Relaxed point defects in Bi4As2S3 (P-3m1)

Each is one defect in a periodic cell, named by the atoms that it adds and removes. Nearby atoms may have rearranged, and its site needn't be the most stable one. Unless it was free, the lattice is the bulk crystal's, which may come from another functional.

One S vacancy (As14Bi28S20, charge +2), relaxed in r2SCAN+rVV10:
62
Lattice="8.218 7.117 0 -2.0545 10.6755 0 0 0 16.2386" pbc="T T T"
S -0.002 7.111 0.043
S 4.127 7.097 0.044
S 4.136 14.227 0.036
S 2.086 3.536 0.056
S 8.131 7.078 0.075
S 2.071 10.672 0.056
S 6.163 10.755 0.053
Bi 6.224 5.992 1.742
Bi 6.165 12.973 1.724
Bi 1.968 13.08 1.739
Bi 1.999 5.958 1.822
Bi 4.086 9.433 1.822
Bi 0.046 9.514 1.829
Bi -0.004 2.375 1.886
As -0.004 4.749 3.441
As 6.181 8.281 3.441
As 0.033 11.87 3.429
As 4.042 4.693 3.519
As 2.067 8.298 3.465
As 4.167 11.827 3.485
As 6.195 15.491 3.512
Bi 6.023 10.781 5.315
Bi 2.216 3.658 5.366
Bi 4.163 7.191 5.443
Bi 1.997 10.682 5.45
Bi 4.118 14.235 5.424
Bi 6.173 17.612 5.359
Bi 0.042 7.057 5.455
S 2.147 5.95 6.805
S 6.204 5.898 6.795
S 0.008 9.426 6.804
S 4.092 9.545 6.791
S 6.159 13.03 6.794
S 2.087 13.089 6.801
S -0.034 4.709 9.417
S 4.089 4.749 9.442
S 2.025 8.3 9.423
S 6.169 8.318 9.409
S -0.068 11.874 9.407
S 4.087 11.861 9.434
S 6.14 15.406 9.432
Bi 2.03 3.553 10.79
Bi -0.021 7.11 10.771
Bi 4.095 7.117 10.783
Bi 8.192 7.12 10.785
Bi 2.016 10.667 10.77
Bi 6.142 10.675 10.788
Bi 4.094 14.222 10.763
As -0.005 2.374 12.815
As 2.056 5.937 12.808
As 6.147 5.936 12.814
As -0.006 9.481 12.802
As 4.081 9.503 12.803
As 2.04 13.052 12.809
As 6.149 13.054 12.812
Bi 4.112 4.75 14.41
Bi 0.003 4.762 14.392
Bi 2.06 8.311 14.405
Bi 6.154 8.29 14.381
Bi 0.028 11.87 14.37
Bi 4.117 11.868 14.416
Bi 6.171 15.421 14.414

One As vacancy (As13Bi28S21, charge +3), relaxed in r2SCAN+rVV10:
62
Lattice="8.218 7.117 0 -2.0545 10.6755 0 0 0 16.2386" pbc="T T T"
S 6.119 10.679 0.014
Bi -0.007 2.369 1.808
Bi 6.121 13.026 1.833
Bi 2.053 13.069 1.844
Bi 2.052 5.891 1.911
Bi 6.178 5.909 1.853
Bi -0.032 9.508 1.923
Bi 4.124 9.496 1.916
As 0.037 4.74 3.425
As 6.172 8.309 3.424
As 0.002 11.846 3.427
As 4.116 11.873 3.443
As 4.126 4.734 3.461
As 2.055 8.295 3.463
As 6.164 15.412 3.456
Bi 2.078 3.581 5.505
Bi 0.03 7.118 5.46
Bi 4.139 7.125 5.473
Bi -2.033 10.66 5.488
Bi 2.059 10.677 5.461
Bi 6.163 10.667 5.508
Bi 4.131 14.216 5.507
S 0.011 2.375 6.821
S 2.09 5.929 6.821
S 6.168 5.932 6.833
S 0.023 9.486 6.817
S 4.137 9.499 6.828
S 2.093 13.025 6.839
S 6.202 13.063 6.836
S -0.008 4.783 9.364
S 2.024 8.308 9.404
S 6.109 8.301 9.374
S 0.001 11.829 9.351
S 4.195 11.839 9.436
S 6.112 15.539 9.449
S 3.987 4.659 9.463
Bi 2.076 3.553 10.734
Bi 6.133 10.721 10.698
Bi 6.132 17.758 10.715
Bi 0.032 7.089 10.798
Bi 4.101 7.198 10.799
Bi 1.982 10.646 10.767
Bi 4.081 14.232 10.926
As 2.003 5.918 12.765
As 6.148 5.954 12.775
As -0.01 9.538 12.763
As 4.121 9.461 12.762
As 2.044 13.06 12.784
As 6.162 13.058 12.773
Bi 2.046 8.316 14.262
Bi 6.138 15.454 14.347
Bi 4.127 4.714 14.354
Bi 4.14 11.905 14.37
Bi 0.016 4.798 14.521
Bi 6.111 8.3 14.517
Bi 0.037 11.832 14.551
S 4.334 7.276 16.048
S -0.019 6.852 16.057
S 1.84 10.818 16.062
S 2.06 3.575 16.233
S -2.026 10.664 16.226
S 4.111 14.221 16.192

One As vacancy (As13Bi28S21, charge -3), loosely relaxed in r2SCAN+rVV10:
62
Lattice="8.218 7.117 0 -2.0545 10.6755 0 0 0 16.2386" pbc="T T T"
S 0.025 7.04 0.049
S 2.087 3.546 0.08
S -2.025 10.643 0.103
S 2.07 10.693 0.077
S 6.177 10.679 0.068
S 4.11 14.254 0.077
Bi -0.007 9.481 1.729
Bi 2.056 5.934 1.766
Bi 6.167 5.942 1.775
Bi 4.057 9.498 1.808
Bi 2.033 13.05 1.766
Bi 6.15 13.067 1.828
Bi 0.01 2.334 1.856
As 0.053 4.748 3.424
As 4.14 4.738 3.444
As 0.033 11.826 3.448
As 6.207 15.432 3.428
As 2.082 8.29 3.45
As 6.182 8.295 3.455
As 4.137 11.847 3.463
Bi 2.09 3.557 5.377
Bi -0.002 7.109 5.398
Bi 4.098 7.115 5.372
Bi 8.21 7.124 5.416
Bi 2.069 10.664 5.403
Bi 6.149 10.688 5.383
Bi 4.104 14.26 5.383
S 0.058 2.374 6.77
S 2.083 5.929 6.778
S 6.181 5.912 6.788
S 0.034 9.468 6.788
S 4.149 9.493 6.792
S 6.192 13.044 6.775
S 2.109 13.051 6.784
S 6.116 8.29 9.375
S 0.058 11.881 9.378
S 4.049 4.71 9.485
S -0.04 4.759 9.45
S 2.01 8.285 9.474
S 4.113 11.835 9.499
S 6.115 15.421 9.475
Bi 4.007 6.946 10.816
Bi -0.127 7.167 10.79
Bi 2.161 10.679 10.797
Bi 4.118 14.273 10.759
Bi 0.038 0.483 10.899
Bi 6.344 10.472 10.864
Bi 1.744 3.287 10.964
As 2.02 5.905 12.825
As 6.197 6.025 12.817
As -0.034 9.502 12.795
As 4.089 9.512 12.842
As 6.14 13.034 12.843
As 2.017 13.096 12.808
Bi -0.16 12.027 14.183
Bi -0.145 4.393 14.349
Bi 6.337 8.575 14.333
Bi 4.136 4.863 14.383
Bi 2.01 8.288 14.391
Bi 4.035 11.886 14.372
Bi 6.183 15.417 14.365
S 4.216 7.193 16.218

One As vacancy (As13Bi28S21, charge -2, atomic moments summing to 0.7 μB), relaxed in r2SCAN+rVV10:
62
Lattice="8.218 7.117 0 -2.0545 10.6755 0 0 0 16.2386" pbc="T T T"
S 2.001 10.741 0.017
S 2.089 3.571 0.053
S -2.052 10.667 0.056
S 6.174 10.69 0.063
S 4.111 14.244 0.055
Bi -0.011 9.461 1.741
Bi -0.007 2.353 1.835
Bi 2.06 5.938 1.806
Bi 6.165 5.928 1.803
Bi 4.06 9.527 1.789
Bi 2.053 13.039 1.785
Bi 6.154 13.062 1.803
As 4.143 4.744 3.448
As 0.053 4.757 3.41
As 2.069 8.313 3.424
As 6.17 8.314 3.433
As 0.023 11.825 3.426
As 4.141 11.871 3.444
As 6.197 15.431 3.431
Bi 0.007 0.007 5.4
Bi 2.088 3.55 5.385
Bi 0.017 7.109 5.413
Bi 4.127 7.111 5.395
Bi 2.054 10.681 5.409
Bi 6.161 10.674 5.406
Bi 4.124 14.25 5.409
S 0.049 2.388 6.767
S 2.103 5.928 6.771
S 6.182 5.933 6.779
S 0.032 9.478 6.784
S 4.137 9.503 6.773
S 6.203 13.048 6.776
S 2.103 13.059 6.779
S 6.106 8.267 9.342
S -0.014 4.779 9.399
S 0.057 11.879 9.37
S 4.043 4.677 9.522
S 2.02 8.291 9.497
S 4.134 11.818 9.51
S 6.085 15.422 9.503
Bi -0.005 0.388 10.833
Bi 4.025 6.974 10.831
Bi -0.126 7.189 10.824
Bi 6.356 10.492 10.778
Bi 2.123 10.676 10.82
Bi 4.093 14.228 10.805
Bi 1.724 3.343 10.896
As 2.016 5.914 12.829
As 6.204 6.009 12.823
As -0.048 9.543 12.804
As 4.13 9.487 12.827
As 6.182 12.986 12.845
As 1.972 13.069 12.842
Bi -0.03 4.52 14.441
Bi 4.136 4.818 14.369
Bi 2.015 8.321 14.364
Bi 4.049 11.865 14.378
Bi -0.177 12.032 14.381
Bi 6.193 15.377 14.354
Bi 6.253 8.418 14.451
S 0.042 6.997 16.225
S 4.263 7.241 16.152

One Bi vacancy (As14Bi27S21, charge -3), relaxed in r2SCAN+rVV10:
62
Lattice="8.218 7.117 0 -2.0545 10.6755 0 0 0 16.2386" pbc="T T T"
Bi 1.989 5.867 1.845
Bi 6.174 5.972 1.847
Bi 4.178 9.453 1.838
Bi -0.029 9.564 1.835
Bi 2.008 13.039 1.843
Bi 6.192 13.006 1.845
As 0.015 4.676 3.405
As 4.111 4.72 3.41
As 2.061 8.3 3.411
As 6.213 8.317 3.406
As -0.037 11.889 3.407
As 4.14 11.859 3.414
As 6.162 15.43 3.41
Bi 0.086 6.908 5.272
Bi 4.29 7.273 5.274
Bi 1.864 10.725 5.272
Bi 2.069 3.596 5.44
Bi -1.987 10.669 5.423
Bi 6.149 10.663 5.431
Bi 4.125 14.232 5.422
S 0.002 9.531 6.74
S 4.198 9.479 6.746
S 0.015 2.372 6.783
S 2.031 5.876 6.759
S 6.23 5.928 6.75
S 6.17 13.027 6.765
S 2.067 13.074 6.766
S 2.023 8.314 9.448
S 4.09 4.75 9.463
S -0.04 4.755 9.47
S 6.136 8.282 9.476
S -0.014 11.87 9.473
S 4.082 11.867 9.472
S 6.133 15.41 9.474
Bi -0.008 7.116 10.847
Bi 4.108 7.124 10.845
Bi 2.025 10.672 10.848
Bi 2.065 3.541 10.855
Bi 8.174 7.104 10.872
Bi 6.157 10.712 10.853
Bi 4.09 14.231 10.871
As -0.008 2.376 12.806
As 2.029 5.933 12.813
As 6.157 5.949 12.799
As -0.01 9.505 12.809
As 4.098 9.486 12.81
As 6.156 13.037 12.801
As 2.03 13.059 12.807
Bi 2.07 8.312 14.434
Bi 0.005 4.742 14.463
Bi 4.075 4.717 14.477
Bi 6.182 8.316 14.457
Bi 4.174 11.85 14.484
Bi 0.004 11.878 14.464
Bi 6.163 15.477 14.482
S 2.101 3.575 16.186
S 0.002 7.104 16.203
S 4.115 7.14 16.203
S 2.042 10.667 16.2
S 6.128 10.693 16.183
S 4.115 14.225 16.198
S 6.167 17.745 16.18

One interstitial S atom (As14Bi28S22, charge -2), loosely relaxed in r2SCAN+rVV10:
64
Lattice="8.218 7.117 0 -2.0545 10.6755 0 0 0 16.2386" pbc="T T T"
Bi 2.04 5.932 1.744
Bi -0.001 9.493 1.747
Bi 2.05 13.019 1.708
Bi 6.145 13.066 1.74
Bi -0.001 2.377 1.75
Bi 6.162 5.934 1.778
Bi 4.166 9.459 1.768
As 0.009 4.717 3.327
As 4.117 4.749 3.324
As 2.047 8.293 3.326
As 4.124 11.843 3.31
As 0.077 11.898 3.283
As 6.158 15.353 3.306
As 6.207 8.3 3.374
S 0.033 0.051 4.762
Bi 1.995 3.544 5.332
Bi 4.165 7.057 5.323
Bi 2.072 10.67 5.333
Bi 4.121 14.251 5.315
Bi 0.067 7.201 5.354
Bi 6.19 10.703 5.374
S 2.075 5.916 6.653
S 4.162 9.481 6.667
S 2.055 13 6.663
S 6.158 13.106 6.671
S 0.003 2.838 6.95
S 5.795 5.698 6.928
S 0.401 9.302 6.921
Bi 8.19 7.144 7.199
S 3.995 4.703 9.434
S 2.101 8.226 9.443
S 6.154 8.28 9.402
S -0.036 11.853 9.444
S 4.079 11.86 9.369
S 6.135 15.467 9.429
S -0.043 4.865 9.457
Bi 2.027 3.572 10.847
Bi 0.014 7.13 10.823
Bi 4.108 7.091 10.794
Bi 2.069 10.642 10.791
Bi 6.137 10.721 10.771
Bi 4.066 14.224 10.763
Bi -2.051 10.676 10.94
As -0.054 2.397 12.744
As 2.031 5.936 12.745
As 6.148 5.884 12.735
As 0.019 9.536 12.731
As 4.108 9.487 12.715
As 6.137 13.038 12.715
As 2.038 13.056 12.684
Bi 4.127 4.724 14.369
Bi -0.007 4.763 14.379
Bi 2.087 8.321 14.398
Bi 6.175 8.308 14.358
Bi 0.024 11.865 14.357
Bi 4.126 11.856 14.361
Bi 6.158 15.424 14.371
S 6.093 10.587 16.038
S 4.215 14.262 16.031
S 2.037 3.603 16.123
S 0.034 7.124 16.106
S 4.057 7.08 16.08
S -2.041 10.651 16.123
S 1.988 10.716 16.084

One interstitial As atom (As15Bi28S21, charge +1), loosely relaxed in r2SCAN+rVV10:
64
Lattice="8.218 7.117 0 -2.0545 10.6755 0 0 0 16.2386" pbc="T T T"
S 2.03 3.596 0.047
S 0.058 7.208 0.025
S 2.019 10.725 0.036
S 6.152 17.703 0.011
S 4.114 7.142 0.063
S 6.189 10.71 0.063
S 4.097 14.26 0.051
Bi -0.006 2.354 1.886
Bi 2.058 5.92 1.872
Bi 6.16 5.859 1.862
Bi 0.014 9.456 1.909
Bi 4.098 9.46 1.871
Bi 2.004 13.02 1.881
Bi 6.169 13.018 1.884
As 6.185 8.275 3.448
As 4.105 11.886 3.439
As 0.029 4.738 3.461
As 4.114 4.739 3.514
As 2.08 8.29 3.496
As -0.004 11.865 3.506
As 6.182 15.425 3.503
Bi 6.154 10.626 5.281
Bi 2.079 3.537 5.463
Bi 4.15 7.049 5.471
Bi 0.062 7.092 5.514
Bi 2.035 10.673 5.508
Bi 4.105 14.179 5.451
Bi 6.166 17.709 5.501
S -0.065 2.415 6.811
S 2.133 5.945 6.834
S 6.191 5.861 6.821
S 4.151 9.53 6.801
S 6.212 12.976 6.804
S 2.028 13.073 6.827
S 0.044 9.476 6.874
Bi 6.207 10.689 9.02
S 0.344 4.936 9.365
S 6.128 7.975 9.425
S 3.775 12.024 9.393
S 4.089 4.77 9.518
S 2.05 8.334 9.507
S -0.061 11.862 9.509
S 6.157 15.399 9.497
Bi 4.089 14.218 10.848
Bi 2.055 3.519 10.886
Bi 0.024 7.109 10.881
Bi 4.073 7.077 10.91
Bi 2.005 10.656 10.884
Bi 6.135 17.73 10.874
As 6.159 10.689 11.811
As 6.156 13 12.797
As -0.044 2.418 12.851
As 2.038 5.937 12.88
As 6.147 5.95 12.899
As -0.036 9.494 12.9
As 4.143 9.556 12.853
As 2.072 13.053 12.892
Bi 0.041 4.737 14.539
Bi 4.114 4.733 14.474
Bi 6.142 8.247 14.531
Bi 2.015 8.282 14.478
Bi 0.077 11.84 14.485
Bi 4.102 11.875 14.553
Bi 6.147 15.466 14.559

One interstitial As atom (As15Bi28S21, charge +3), loosely relaxed in r2SCAN+rVV10:
64
Lattice="8.218 7.117 0 -2.0545 10.6755 0 0 0 16.2386" pbc="T T T"
S 2.02 10.725 0.044
S 6.177 10.719 0.033
S 0.009 0.043 0.076
S 4.106 14.29 0.058
Bi -0.041 2.391 1.884
Bi 6.182 5.931 1.872
Bi 0 9.546 1.862
Bi 4.049 9.536 1.874
Bi 6.158 13.027 1.878
Bi 2.092 13.102 1.876
Bi 2.043 5.963 1.965
As 6.141 8.346 3.422
As 0.031 11.917 3.428
As 6.19 15.415 3.432
As 0.005 4.771 3.516
As 4.126 4.781 3.507
As 2.066 8.355 3.506
As 4.117 11.898 3.522
Bi 0.023 0.036 5.2
Bi 2.16 3.609 5.509
Bi -0.015 7.067 5.509
Bi 4.06 7.198 5.517
Bi 6.139 10.65 5.485
Bi 2.065 10.762 5.501
Bi 4.179 14.236 5.482
S 0.051 2.31 6.779
S 6.258 6.031 6.773
S -0.086 9.558 6.79
S 6.192 13 6.838
S 2.08 5.964 6.881
S 4.07 9.568 6.855
S 2.146 13.127 6.853
Bi 8.211 7.138 8.849
S 5.9 8.493 9.436
S 0.233 12.057 9.435
S 6.121 15.155 9.434
S -0.009 4.767 9.486
S 4.097 4.813 9.485
S 2.005 8.35 9.481
S 4.072 11.918 9.517
Bi 2.063 3.624 10.876
Bi -0.012 7.122 10.854
Bi 4.055 7.162 10.86
Bi 2.043 10.688 10.866
Bi 6.155 10.748 10.854
Bi 4.046 14.254 10.878
As 8.205 7.157 11.782
As -0.02 2.303 12.799
As 6.263 6.079 12.815
As -0.12 9.582 12.823
As 2.04 5.987 12.906
As 4.1 9.53 12.888
As 2.03 13.094 12.883
As 6.154 13.108 12.883
Bi 4.12 11.904 14.441
Bi 0.046 11.9 14.534
Bi 6.135 15.412 14.549
Bi 4.018 4.706 14.565
Bi -0.028 4.904 14.555
Bi 2.178 8.313 14.562
Bi 6.146 8.402 14.566
S 2.158 3.666 16.209
S -0.023 7.07 16.23
S 4.037 7.216 16.237

One interstitial As atom (As15Bi28S21, charge -1), loosely relaxed in r2SCAN+rVV10:
64
Lattice="8.218 7.117 0 -2.0545 10.6755 0 0 0 16.2386" pbc="T T T"
Bi 2.092 5.966 1.743
Bi 6.141 5.968 1.679
Bi 2.063 13.028 1.743
Bi 6.194 13.001 1.706
Bi 0.029 2.346 1.768
Bi -0.089 9.446 1.826
Bi 4.1 9.566 1.763
As 4.187 4.849 3.24
As 0.103 4.742 3.315
As 6.189 8.32 3.307
As 4.216 11.917 3.278
As 2.096 8.362 3.351
As 0.057 11.88 3.37
As 6.111 15.38 3.35
Bi 4.043 7.015 5.273
Bi -0.058 7.133 5.255
Bi 6.08 10.62 5.311
Bi 6.14 17.742 5.277
Bi 1.834 3.516 5.437
As 2.557 13.483 5.372
Bi 1.959 10.604 5.568
S 2.05 5.956 6.676
S 6.201 6.169 6.74
S 4.153 9.482 6.712
S -0.185 2.277 6.751
S -0.189 9.343 6.759
S 6.438 12.934 6.758
S 1.49 12.577 7.287
Bi 4.167 14.263 7.405
S 0.05 4.701 9.398
S 4.151 4.726 9.42
S 2.041 8.325 9.381
S 6.149 8.347 9.423
S -0.13 11.804 9.513
S 4.117 11.893 9.467
S 6.163 15.439 9.497
Bi 1.991 3.493 10.809
Bi -0.006 7.028 10.778
Bi 4.077 7.11 10.755
Bi 1.98 10.619 10.801
Bi 6.15 10.616 10.809
Bi 8.114 7.057 10.882
Bi 4.075 14.166 11.017
As 0.031 2.42 12.747
As 2.081 5.957 12.741
As 0.011 9.51 12.728
As 4.138 9.507 12.716
As 6.133 5.963 12.771
As 2.08 13.051 12.769
As 6.222 13.084 12.757
Bi 0.04 4.738 14.404
Bi 4.106 4.732 14.396
Bi 2.046 8.285 14.367
Bi 6.141 8.302 14.383
Bi -0.01 11.822 14.393
Bi 4.111 11.837 14.374
Bi 6.179 15.4 14.38
S 2.098 3.599 16.131
S 4.168 7.136 16.067
S 0.052 7.239 16.069
S 6.244 10.689 16.138
S -1.942 10.755 16.097
S 2.122 10.765 16.128
S 4.169 14.236 16.14

One interstitial As atom (As15Bi28S21, charge -3), loosely relaxed in r2SCAN+rVV10:
64
Lattice="8.218 7.117 0 -2.0545 10.6755 0 0 0 16.2386" pbc="T T T"
Bi -0.027 2.317 1.743
Bi 0.07 9.507 1.723
Bi 2.032 13.093 1.74
Bi 2.049 5.93 1.807
Bi 6.169 5.902 1.82
Bi 4.137 9.486 1.829
Bi 6.167 13.051 1.808
As -0.013 4.588 3.305
As 0.004 11.844 3.292
As 4.019 11.928 3.306
As 6.339 15.454 3.281
As 4.129 4.738 3.39
As 2.09 8.283 3.389
As 6.182 8.254 3.398
Bi 0.156 6.827 5.317
Bi 5.995 10.749 5.296
Bi 4.38 14.483 5.26
Bi 4.188 7.139 5.451
Bi 1.966 10.705 5.492
Bi 2.223 3.352 5.638
Bi -1.743 10.884 5.741
S -0.393 2.66 6.736
S 0.091 8.937 6.661
S 6.223 13.051 6.677
S 2.66 13.325 6.66
S 2.174 5.824 6.809
S 6.256 6.007 6.787
S 4.09 9.483 6.793
As 0.304 11.856 7.319
S 6.109 15.459 9.418
S 4.031 4.738 9.462
S -0.048 4.774 9.456
S 2.023 8.305 9.458
S 6.098 8.271 9.469
S 4.036 11.828 9.455
S -0.243 11.897 9.842
Bi 4.047 7.126 10.839
Bi -0.06 7.165 10.793
Bi 6.129 10.68 10.807
Bi 4.063 14.235 10.777
Bi 2.049 10.652 10.927
Bi 1.989 3.69 10.954
Bi 8.028 7.06 11.001
As 6.133 13.051 12.721
As -0.082 2.369 12.806
As 6.055 5.882 12.83
As 1.982 5.979 12.812
As -0.043 9.483 12.789
As 4.071 9.489 12.776
As 2.015 13.068 12.759
Bi -0.057 4.761 14.42
Bi 4.044 4.755 14.447
Bi -0.014 11.88 14.373
Bi 4.104 11.901 14.393
Bi 6.139 15.402 14.424
Bi 2.035 8.341 14.451
Bi 6.144 8.296 14.455
S 1.967 3.546 16.136
S -0.008 7.096 16.141
S 6.106 10.642 16.114
S 2.094 10.711 16.087
S 4.088 14.245 16.113
S 6.164 17.724 16.098
S 4.062 7.086 16.193

One interstitial Bi atom (As14Bi29S21, charge +5), loosely relaxed in r2SCAN+rVV10:
64
Lattice="8.218 7.117 0 -2.0545 10.6755 0 0 0 16.2386" pbc="T T T"
S 4.155 7.087 0.016
Bi 4.05 9.461 1.632
Bi 6.273 13.108 1.585
Bi 6.176 5.899 1.729
Bi 1.984 13.083 1.735
Bi 0 2.346 1.764
Bi 2.087 5.924 1.76
Bi 0.04 9.518 1.802
As 2.093 8.31 3.339
As 4.177 4.739 3.356
As 0.042 4.787 3.435
As 6.2 8.262 3.36
As 4.201 11.834 3.385
As 0.033 11.871 3.386
As 6.233 15.385 3.356
Bi 7.933 7.044 5.141
Bi 2.353 10.716 5.056
Bi 2.14 3.664 5.25
Bi 6.102 10.669 5.278
Bi 4.217 14.288 5.263
Bi -0.04 6.907 5.394
Bi 4.026 7.137 5.398
S 2.191 13.111 6.638
S 6.075 5.945 6.692
S 4.144 9.524 6.715
S 6.16 12.915 6.72
S 0.215 2.228 6.769
S 2.087 5.891 6.777
S -0.929 8.889 7.537
Bi 0.175 11.364 7.466
S 6.281 15.477 9.224
S 4.028 4.742 9.392
S -0.004 4.828 9.384
S 2.052 8.304 9.399
S 6.13 8.331 9.394
S 4.017 11.814 9.413
S 0.021 11.904 9.904
Bi 6.139 10.74 10.701
Bi 4.096 7.11 10.763
Bi 0.016 7.152 10.782
Bi 3.848 14.099 10.797
Bi 1.981 3.853 10.906
Bi 7.943 7.188 10.969
Bi 2.185 10.503 10.984
As 2.097 13.075 12.748
As 6.188 13.07 12.747
As -0.028 2.365 12.779
As 6.126 5.917 12.818
As 2.065 5.979 12.838
As 0.016 9.494 12.81
As 4.172 9.486 12.816
Bi 4.071 4.724 14.436
Bi -0.042 4.783 14.395
Bi 2.092 8.394 14.404
Bi -0.072 11.848 14.362
Bi 4.164 11.899 14.372
Bi 6.162 15.395 14.351
Bi 6.195 8.266 14.451
S 0.079 0.097 16.18
S 2.117 3.562 16.225
S -0.019 7.073 16.22
S 2.149 10.648 16.235
S 6.211 10.692 16.217
S 4.201 14.198 16.221

One interstitial Bi atom (As14Bi29S21, charge +3), relaxed in r2SCAN+rVV10:
64
Lattice="8.218 7.117 0 -2.0545 10.6755 0 0 0 16.2386" pbc="T T T"
S 2.069 3.581 0.01
S -0.003 7.085 0.034
S 4.084 7.115 0.015
S 8.217 7.118 0.003
Bi 6.19 12.962 1.747
Bi 2.099 13.111 1.745
Bi -0.016 2.382 1.77
Bi 6.153 5.912 1.774
Bi 0.007 9.481 1.763
Bi 4.01 9.489 1.752
Bi 2.043 5.924 1.859
As 6.115 8.326 3.333
As 0.065 11.884 3.326
As 6.188 15.345 3.329
As 0.003 4.722 3.429
As 4.142 4.733 3.422
As 2.056 8.314 3.426
As 4.117 11.847 3.408
Bi -2.035 10.682 4.821
Bi 2.188 3.592 5.378
Bi -0.026 6.99 5.393
Bi 4.037 7.2 5.381
Bi 2.115 10.74 5.38
Bi 6.103 10.665 5.37
Bi 4.15 14.165 5.365
S 0.052 2.308 6.581
S 6.231 5.948 6.575
S -0.048 9.496 6.594
S 2.086 5.925 6.777
S 4.106 9.507 6.802
S 6.174 13.004 6.79
S 2.103 13.06 6.801
Bi -2.046 10.662 8.125
S 4.062 4.738 9.439
S -0.01 4.788 9.45
S 2.056 8.292 9.44
S 4.075 11.871 9.466
S 6.204 8.302 9.642
S -0.067 11.848 9.668
S 6.112 15.471 9.658
Bi 6.188 10.804 10.843
Bi 2.02 3.641 10.877
Bi 0.06 7.132 10.869
Bi 4.058 7.068 10.857
Bi 2.122 10.601 10.862
Bi 3.974 14.208 10.868
Bi 8.194 7.131 11.427
As 2.046 5.946 12.836
As 4.106 9.481 12.817
As 2.02 13.061 12.821
As 6.158 13.072 12.813
As -0.027 2.448 12.914
As 6.098 5.912 12.91
As 0.041 9.467 12.904
Bi 4.12 11.875 14.385
Bi 4.068 4.69 14.496
Bi -0.024 4.844 14.495
Bi 2.153 8.314 14.489
Bi 6.155 8.316 14.482
Bi 0.009 11.881 14.47
Bi 6.174 15.415 14.465
S 2.072 10.677 16.228
S 6.161 10.701 16.204
S 4.096 14.21 16.23

As in place of one S atom (As15Bi28S20, charge -1), relaxed in r2SCAN+rVV10:
63
Lattice="8.218 7.117 0 -2.0545 10.6755 0 0 0 16.2386" pbc="T T T"
Bi -0.007 2.365 1.813
Bi 2.05 5.911 1.826
Bi 6.143 5.922 1.831
Bi -0.03 9.485 1.824
Bi 4.112 9.499 1.824
Bi 2.052 13.034 1.84
Bi 6.154 13.055 1.837
As 0.019 4.737 3.424
As 4.146 4.76 3.407
As 2.069 8.301 3.415
As 6.181 8.306 3.427
As 0 11.848 3.431
As 4.104 11.866 3.415
As 6.169 15.396 3.412
Bi -0.004 7.145 5.413
Bi 4.113 7.094 5.42
Bi 2.092 10.682 5.419
Bi 4.117 14.237 5.425
Bi 0.013 0.091 5.522
Bi 1.987 3.523 5.528
Bi 6.237 10.636 5.526
S 2.065 5.948 6.788
S 6.163 5.925 6.796
S 0.048 9.491 6.786
S 4.124 9.472 6.792
S 2.101 13.033 6.793
S 6.191 13.08 6.79
As 0.02 2.385 7.126
S -0.015 4.75 9.425
S 4.078 4.742 9.431
S 2.03 8.302 9.437
S 6.119 8.29 9.438
S -0.015 11.861 9.431
S 4.089 11.857 9.429
S 6.138 15.431 9.433
Bi 2.039 3.553 10.812
Bi -0.016 7.12 10.81
Bi 4.076 7.098 10.809
Bi 8.204 7.105 10.813
Bi 2.055 10.668 10.81
Bi 6.143 10.665 10.806
Bi 4.092 14.23 10.806
As -0.015 2.382 12.771
As 2.035 5.94 12.781
As 6.151 5.933 12.778
As -0.012 9.498 12.777
As 4.103 9.496 12.78
As 2.049 13.057 12.777
As 6.152 13.055 12.776
Bi 0.006 4.745 14.41
Bi 4.117 4.744 14.409
Bi 2.063 8.304 14.415
Bi 6.174 8.311 14.412
Bi 0.005 11.865 14.411
Bi 4.116 11.867 14.406
Bi 6.169 15.42 14.406
S 2.044 3.568 16.193
S 0.008 7.109 16.193
S 4.112 7.135 16.193
S -2.02 10.69 16.187
S 2.047 10.687 16.195
S 6.166 10.654 16.195
S 4.103 14.241 16.192

Bi in place of one S atom (As14Bi29S20, charge -1), loosely relaxed in r2SCAN+rVV10:
63
Lattice="8.218 7.117 0 -2.0545 10.6755 0 0 0 16.2386" pbc="T T T"
Bi -0.004 2.362 1.807
Bi 2.043 5.911 1.818
Bi 6.148 5.93 1.812
Bi -0.031 9.488 1.812
Bi 4.112 9.497 1.809
Bi 2.04 13.027 1.823
Bi 6.155 13.043 1.819
As 0.017 4.732 3.404
As 4.157 4.775 3.377
As 2.068 8.302 3.397
As 6.184 8.31 3.41
As -0.01 11.845 3.414
As 4.089 11.864 3.392
As 6.176 15.386 3.386
Bi -0.003 7.124 5.383
Bi 4.12 7.102 5.388
Bi 2.069 10.681 5.397
Bi 4.11 14.234 5.391
Bi 0.005 0.013 5.481
Bi 2.05 3.564 5.491
Bi 6.167 10.669 5.486
S 6.155 5.9 6.778
S 2.087 5.96 6.765
S 0.049 9.456 6.763
S 4.096 9.486 6.771
S 2.121 13.042 6.779
S 6.172 13.096 6.767
Bi 0.018 2.386 7.393
S 4.071 4.744 9.442
S 2.036 8.303 9.441
S 4.094 11.854 9.439
S 6.14 15.441 9.441
S -0.009 4.764 9.46
S 6.101 8.278 9.472
S 0.001 11.86 9.473
Bi 4.051 7.079 10.833
Bi -0.009 7.155 10.837
Bi 2.089 10.655 10.836
Bi 4.097 14.232 10.807
Bi 2.062 3.562 10.874
Bi 6.136 10.669 10.851
Bi 6.145 17.758 10.861
As -0.014 2.384 12.775
As 2.03 5.947 12.79
As 6.152 5.932 12.783
As -0.01 9.499 12.782
As 4.104 9.496 12.79
As 2.057 13.057 12.778
As 6.152 13.059 12.774
Bi 0 4.742 14.413
Bi 4.116 4.737 14.419
Bi 2.063 8.307 14.434
Bi 6.18 8.31 14.415
Bi 0.01 11.87 14.414
Bi 4.127 11.869 14.416
Bi 6.169 15.423 14.41
S 2.042 3.564 16.174
S 0.014 7.105 16.179
S 4.112 7.146 16.172
S -2.013 10.699 16.168
S 2.048 10.696 16.177
S 6.168 10.653 16.179
S 4.095 14.244 16.174
